Relaxed structures: Hf2NiAsP

Films of Hf2NiAsP with (10-10) faces were cut to different thicknesses. Each has the bulk's composition, and bare surfaces. Indices refer to the conventional cell of the ordered crystal (P63/mmc). The in-plane lattice was held at the bulk's, and all atoms relaxed.

The (10-10) surface of Hf2NiAsP (P63/mmc), 6.5 Å film, relaxed in r2SCAN:
20
Lattice="3.7665 0 0 0 13.2192 0 0 0 18.427" pbc="T T F"
P 0 3.305 6.703
Hf 0 8.218 6.933
Hf 0 11.611 6.933
As 1.883 0.146 7.346
As 1.883 6.464 7.346
Ni 1.883 3.305 7.542
Ni 1.883 9.914 7.577
Hf 0 1.454 8.714
Hf 0 5.155 8.714
P 0 9.914 8.79
P 1.883 3.305 9.637
Hf 1.883 8.064 9.713
Hf 1.883 11.765 9.713
Ni 0 3.305 10.85
Ni 0 9.914 10.885
As 0 6.756 11.081
As 0 13.073 11.081
Hf 1.883 1.608 11.494
Hf 1.883 5.001 11.494
P 1.883 9.914 11.724

The (10-10) surface of Hf2NiAsP (P63/mmc), 6.5 Å film, relaxed in PBEsol:
20
Lattice="3.7601 0 0 0 13.0095 0 0 0 18.427" pbc="T T F"
P 0 3.252 6.714
Hf 0 8.059 6.917
Hf 0 11.456 6.917
As 1.88 0.192 7.343
As 1.88 6.313 7.343
Ni 1.88 9.757 7.547
Ni 1.88 3.252 7.563
Hf 0 1.431 8.756
Hf 0 5.073 8.756
P 0 9.757 8.76
P 1.88 3.252 9.667
Hf 1.88 7.936 9.671
Hf 1.88 11.578 9.671
Ni 0 3.252 10.88
Ni 0 9.757 10.863
As 0 6.696 11.084
As 0 12.818 11.084
Hf 1.88 1.554 11.51
Hf 1.88 4.951 11.51
P 1.88 9.757 11.713

The (10-10) surface of Hf2NiAsP (P63/mmc), 9.8 Å film, relaxed in r2SCAN:
30
Lattice="3.7665 0 0 0 13.2192 0 0 0 21.6832" pbc="T T F"
P 0 3.305 6.644
Hf 0 8.232 6.89
Hf 0 11.597 6.89
As 1.883 0.137 7.37
As 1.883 6.473 7.37
Ni 1.883 9.914 7.519
Ni 1.883 3.305 7.568
Hf 0 1.542 8.62
Hf 0 5.068 8.62
P 0 9.914 8.778
P 1.883 3.305 9.741
Hf 1.883 8.133 9.697
Hf 1.883 11.696 9.697
As 0 0 10.842
Ni 0 3.305 10.798
As 0 6.61 10.842
Ni 0 9.914 10.885
P 1.883 9.914 11.942
Hf 1.883 1.524 11.986
Hf 1.883 5.086 11.986
P 0 3.305 12.905
Hf 0 8.151 13.063
Hf 0 11.677 13.063
Ni 1.883 9.914 14.115
Ni 1.883 3.305 14.164
As 1.883 6.746 14.313
As 1.883 13.082 14.313
Hf 0 1.622 14.793
Hf 0 4.987 14.793
P 0 9.914 15.039

The (10-10) surface of Hf2NiAsP (P63/mmc), 9.8 Å film, relaxed in PBEsol:
30
Lattice="3.7601 0 0 0 13.0095 0 0 0 21.6832" pbc="T T F"
P 0 3.252 6.65
Hf 0 8.077 6.889
Hf 0 11.437 6.889
As 1.88 0.171 7.366
As 1.88 6.334 7.366
Ni 1.88 9.757 7.52
Ni 1.88 3.252 7.57
Hf 0 1.514 8.655
Hf 0 4.99 8.655
P 0 9.757 8.766
Hf 1.88 7.992 9.69
Hf 1.88 11.522 9.69
P 1.88 3.252 9.753
As 0 0 10.842
Ni 0 3.252 10.814
As 0 6.505 10.842
Ni 0 9.757 10.869
P 1.88 9.757 11.93
Hf 1.88 1.487 11.993
Hf 1.88 5.017 11.993
P 0 3.252 12.917
Hf 0 8.019 13.028
Hf 0 11.495 13.028
Ni 1.88 9.757 14.113
Ni 1.88 3.252 14.163
As 1.88 6.676 14.317
As 1.88 12.838 14.317
Hf 0 1.573 14.794
Hf 0 4.932 14.794
P 0 9.757 15.034

The (10-10) surface of Hf2NiAsP (P63/mmc), 13.0 Å film, relaxed in r2SCAN:
40
Lattice="3.7665 0 0 0 13.2192 0 0 0 24.9393" pbc="T T F"
P 0 3.305 6.651
Hf 0 8.228 6.881
Hf 0 11.601 6.881
As 1.883 0.143 7.353
As 1.883 6.466 7.353
Ni 1.883 9.914 7.498
Ni 1.883 3.305 7.588
Hf 0 1.538 8.614
Hf 0 5.072 8.614
P 0 9.914 8.768
Hf 1.883 8.132 9.674
Hf 1.883 11.697 9.674
P 1.883 3.305 9.752
As 0 0.002 10.827
Ni 0 3.305 10.821
As 0 6.608 10.827
Ni 0 9.914 10.88
Hf 1.883 1.552 11.905
Hf 1.883 5.057 11.905
P 1.883 9.914 11.942
P 0 3.305 12.998
Hf 0 8.162 13.034
Hf 0 11.667 13.034
Ni 1.883 3.305 14.059
As 1.883 6.612 14.112
Ni 1.883 9.914 14.118
As 1.883 13.217 14.112
P 0 9.914 15.187
Hf 0 1.522 15.265
Hf 0 5.088 15.265
P 1.883 3.305 16.171
Hf 1.883 8.147 16.326
Hf 1.883 11.682 16.326
Ni 0 3.305 17.441
Ni 0 9.914 17.351
As 0 6.753 17.586
As 0 13.076 17.586
Hf 1.883 1.618 18.058
Hf 1.883 4.991 18.058
P 1.883 9.914 18.288

The (10-10) surface of Hf2NiAsP (P63/mmc), 13.0 Å film, relaxed in PBEsol:
40
Lattice="3.7601 0 0 0 13.0095 0 0 0 24.9393" pbc="T T F"
P 0 3.252 6.663
Hf 0 8.075 6.882
Hf 0 11.439 6.882
As 1.88 0.177 7.353
As 1.88 6.328 7.353
Ni 1.88 9.757 7.5
Ni 1.88 3.252 7.591
Hf 0 1.504 8.659
Hf 0 5.001 8.659
P 0 9.757 8.76
Hf 1.88 7.992 9.664
Hf 1.88 11.522 9.664
P 1.88 3.252 9.758
Ni 0 3.252 10.832
As 0 6.523 10.839
As 0 12.991 10.839
Ni 0 9.757 10.872
Hf 1.88 1.52 11.895
Hf 1.88 4.985 11.895
P 1.88 9.757 11.934
P 0 3.252 13.005
Hf 0 8.025 13.045
Hf 0 11.489 13.045
As 1.88 0.018 14.101
Ni 1.88 3.252 14.067
As 1.88 6.486 14.101
Ni 1.88 9.757 14.107
P 0 9.757 15.181
Hf 0 1.487 15.275
Hf 0 5.017 15.275
P 1.88 3.252 16.179
Hf 1.88 8.009 16.28
Hf 1.88 11.505 16.28
Ni 0 9.757 17.348
Ni 0 3.252 17.439
As 0 6.682 17.586
As 0 12.832 17.586
Hf 1.88 1.571 18.057
Hf 1.88 4.934 18.057
P 1.88 9.757 18.276
